Relaxed point defects in V5SiC2 (I4/mcm)

Each is one defect in a periodic cell, named by the atoms that it adds and removes. Nearby atoms may have rearranged, and its site needn't be the most stable one. Unless it was free, the lattice is the bulk crystal's, which may come from another functional.

Pt in place of one V atom (C20PtSi10V49), relaxed in r2SCAN:
80
Lattice="8.5505 2.8502 -5.2182 -2.8502 8.5505 -5.2182 -2.8502 8.5505 5.2182" pbc="T T T"
V 3.749 10.511 -9.045
V 6.57 7.674 -6.638
V 4.801 9.457 -6.611
V 1.957 10.511 -6.613
V 3.747 12.295 -6.62
V 5.685 5.701 -5.221
C 2.023 6.548 -5.201
C -0.825 7.714 -5.22
C 4.866 7.73 -5.216
V 2.851 8.562 -5.213
C 0.837 9.394 -5.225
C 3.683 10.574 -5.22
V -0.02 11.406 -5.223
C 2.007 12.236 -5.227
C 4.867 13.415 -5.213
V 2.849 14.252 -5.223
C 0.841 15.093 -5.225
C 3.686 16.268 -5.217
C 2.017 17.931 -5.218
V 7.661 4.807 -3.859
V 6.598 7.662 -3.852
V -0.889 9.447 -3.855
V 4.812 3.743 -3.823
V 1.963 4.813 -3.812
V -1.953 6.597 -3.829
V 3.75 6.601 -3.817
V 0.888 7.663 -3.825
V 4.813 9.439 -3.83
V 1.953 10.515 -3.828
V 3.741 12.294 -3.835
V 0.907 13.368 -3.844
V -0.879 15.161 -3.842
V 1.96 16.211 -3.828
Pt -1.938 12.311 -3.471
Si 2.85 2.851 -2.606
Si 0.003 5.699 -2.606
Si 5.71 5.705 -2.617
Si -2.841 8.554 -2.616
Si 2.851 8.56 -2.612
Si 0.046 11.392 -2.581
Si -2.855 14.295 -2.583
Si 2.846 14.252 -2.618
Si 0.006 17.105 -2.611
V 3.754 4.814 -1.407
V 1.964 6.603 -1.409
V -0.889 7.649 -1.393
V 4.804 7.66 -1.397
V 0.902 9.439 -1.384
V -1.966 10.486 -1.352
V 3.752 10.509 -1.391
V -3.76 12.281 -1.354
V 1.968 12.305 -1.386
V 4.809 13.361 -1.406
V 0.9 15.154 -1.381
V -1.941 16.211 -1.388
V 0.889 3.737 -1.339
V -0.842 13.406 -1.319
C 0.839 1.925 -0.115
C -0.92 3.688 -0.113
C 2.041 4.89 -0.065
V 0.005 5.682 -0.004
C -2.011 6.534 -0.008
C 0.838 7.706 -0.005
V -2.848 8.543 0.001
V 2.856 8.552 -0.004
C -0.831 9.379 0.002
C 2.027 10.569 0.005
V 0.009 11.397 0.005
V 5.698 11.38 -0.007
C -2.003 12.243 0.017
C 3.688 12.235 -0.006
C 0.843 13.418 0.013
V -2.847 14.255 0.004
V -0.885 7.65 1.389
V 0.899 9.444 1.391
V -1.955 10.509 1.391
V -3.74 12.294 1.391
Si -2.849 8.545 2.597
V -1.961 6.596 3.827
V -0.874 9.416 3.801

Pt in place of one Si atom (C20PtSi9V50), relaxed in r2SCAN:
80
Lattice="8.5505 2.8502 -5.2182 -2.8502 8.5505 -5.2182 -2.8502 8.5505 5.2182" pbc="T T T"
V 6.592 7.654 -6.606
V 4.78 9.395 -6.58
V 1.954 10.509 -6.606
V 3.695 12.321 -6.58
V 5.697 5.709 -5.222
C 2.013 6.528 -5.218
C -0.833 7.704 -5.22
C 4.864 7.714 -5.213
V 2.844 8.541 -5.214
C 0.839 9.38 -5.221
C 3.682 10.553 -5.218
V 0.009 11.404 -5.222
C 2.014 12.237 -5.213
C 4.853 13.419 -5.218
V 2.841 14.257 -5.214
C 0.828 15.088 -5.218
C 3.68 16.262 -5.221
C 2.003 17.934 -5.22
V 7.63 4.855 -3.858
V -1.93 6.546 -3.858
V -0.845 9.471 -3.858
V 0.845 19.031 -3.858
V 4.802 3.743 -3.832
V 1.959 4.807 -3.824
V 3.742 6.594 -3.824
V 0.898 7.658 -3.832
V 6.589 7.661 -3.826
V 4.805 9.444 -3.823
V 1.961 10.512 -3.826
V -1.957 12.299 -3.832
V 3.744 12.296 -3.823
V 0.894 13.359 -3.824
V -0.894 15.142 -3.824
V 1.957 16.203 -3.832
Si 2.851 2.85 -2.609
Si 0.004 5.696 -2.609
Si 5.696 5.705 -2.609
Pt -2.85 8.55 -2.607
Si 2.849 8.55 -2.609
Si 0.005 11.405 -2.609
Si -2.85 14.25 -2.609
Si 2.85 14.252 -2.609
Si -0.005 17.097 -2.609
V 0.897 3.742 -1.392
V 3.74 4.812 -1.391
V 1.96 6.588 -1.391
V -0.845 7.63 -1.362
V 4.803 7.659 -1.392
V 0.896 9.442 -1.388
V 3.743 10.507 -1.398
V -1.93 10.556 -1.362
V -3.742 12.297 -1.388
V 1.959 12.298 -1.392
V -0.888 13.361 -1.391
V 4.807 13.358 -1.398
V 0.888 15.141 -1.391
V -1.959 16.204 -1.392
C 0.847 2.017 -0.002
C -0.83 3.689 -0.002
C 2.023 4.863 0
V 0.01 5.694 0.004
C -2.003 6.532 0
C 0.836 7.714 0.005
V 2.841 8.547 -0.004
V -2.85 8.55 0.028
C -0.831 9.398 0
C 2.011 10.571 -0.002
V 0.006 11.41 0.004
C -2.014 12.237 0.005
C 3.683 12.247 -0.002
C 0.837 13.423 0
V -2.847 14.242 -0.004
V -0.894 7.655 1.395
V 0.889 9.439 1.393
V -1.955 10.507 1.395
V -3.739 12.29 1.393
Si -2.85 8.55 2.61
V -1.957 6.593 3.82
V -0.892 9.444 3.82
V -2.85 8.55 5.192

Pt in place of one C atom (C19PtSi10V50), relaxed in r2SCAN:
80
Lattice="8.5505 2.8502 -5.2182 -2.8502 8.5505 -5.2182 -2.8502 8.5505 5.2182" pbc="T T T"
V 4.783 13.311 -9.06
V 3.748 10.515 -9.05
Si 5.702 11.393 -7.829
V 6.564 7.685 -6.615
V 4.8 9.465 -6.604
V 1.969 10.509 -6.612
V 3.774 12.308 -6.615
V 5.684 5.701 -5.217
C 2.028 6.531 -5.217
C -0.831 7.693 -5.217
C 4.859 7.728 -5.217
V 2.862 8.554 -5.217
C 0.865 9.339 -5.217
C 3.678 10.59 -5.217
V 0.053 11.246 -5.217
C 2.045 12.22 -5.217
C 4.883 13.429 -5.217
V 2.883 14.257 -5.217
C 0.814 15.063 -5.217
C 3.689 16.272 -5.217
C 2.018 17.921 -5.217
V 2.855 19.916 -5.217
V 4.808 3.753 -3.829
V 1.961 4.811 -3.838
V -1.951 6.584 -3.824
V 3.746 6.599 -3.817
V 0.909 7.648 -3.825
V 6.564 7.685 -3.82
V -0.874 9.402 -3.814
V 4.801 9.465 -3.83
V 1.969 10.509 -3.823
V -2.126 12.12 -3.767
V 3.774 12.308 -3.819
V 1.948 16.197 -3.817
V 1.1 13.325 -3.713
V -0.929 15.352 -3.711
Si 2.838 2.865 -2.581
Si 0.013 5.687 -2.582
Si 5.756 5.727 -2.637
Si 2.879 8.606 -2.633
Si -0.013 11.415 -2.635
Si 5.702 11.393 -2.605
Si -2.837 14.238 -2.634
Si 2.906 14.278 -2.58
Si 0.028 17.156 -2.583
V 3.95 4.775 -1.503
V 1.921 6.802 -1.505
V 0.724 3.569 -1.45
V 4.798 7.647 -1.399
V -0.904 7.673 -1.403
V 0.902 9.477 -1.395
V -1.942 10.494 -1.391
V 3.748 10.515 -1.384
V -3.735 12.301 -1.386
V 1.957 12.304 -1.387
V 4.782 13.311 -1.374
V -0.889 13.362 -1.378
V 0.896 15.149 -1.399
V -1.941 16.198 -1.39
C 0.839 1.944 0.001
C -0.895 3.687 0.001
Pt 2.099 4.952 0.001
V -0.154 5.765 0.001
C -2.065 6.574 0.001
C 0.811 7.749 0.001
V -2.852 8.574 0.001
V 2.853 8.58 0.001
C -0.812 9.388 0.001
C 2.019 10.577 0.001
V 0.01 11.401 0.001
C -2.007 12.23 0.001
C 3.664 12.211 0.001
C 0.833 13.423 0.001
V -2.847 14.25 0.001
V -0.904 7.673 1.406
V 0.902 9.477 1.397
V -1.942 10.494 1.394
V -3.735 12.301 1.388
V -1.951 6.584 3.827
V -0.874 9.402 3.816
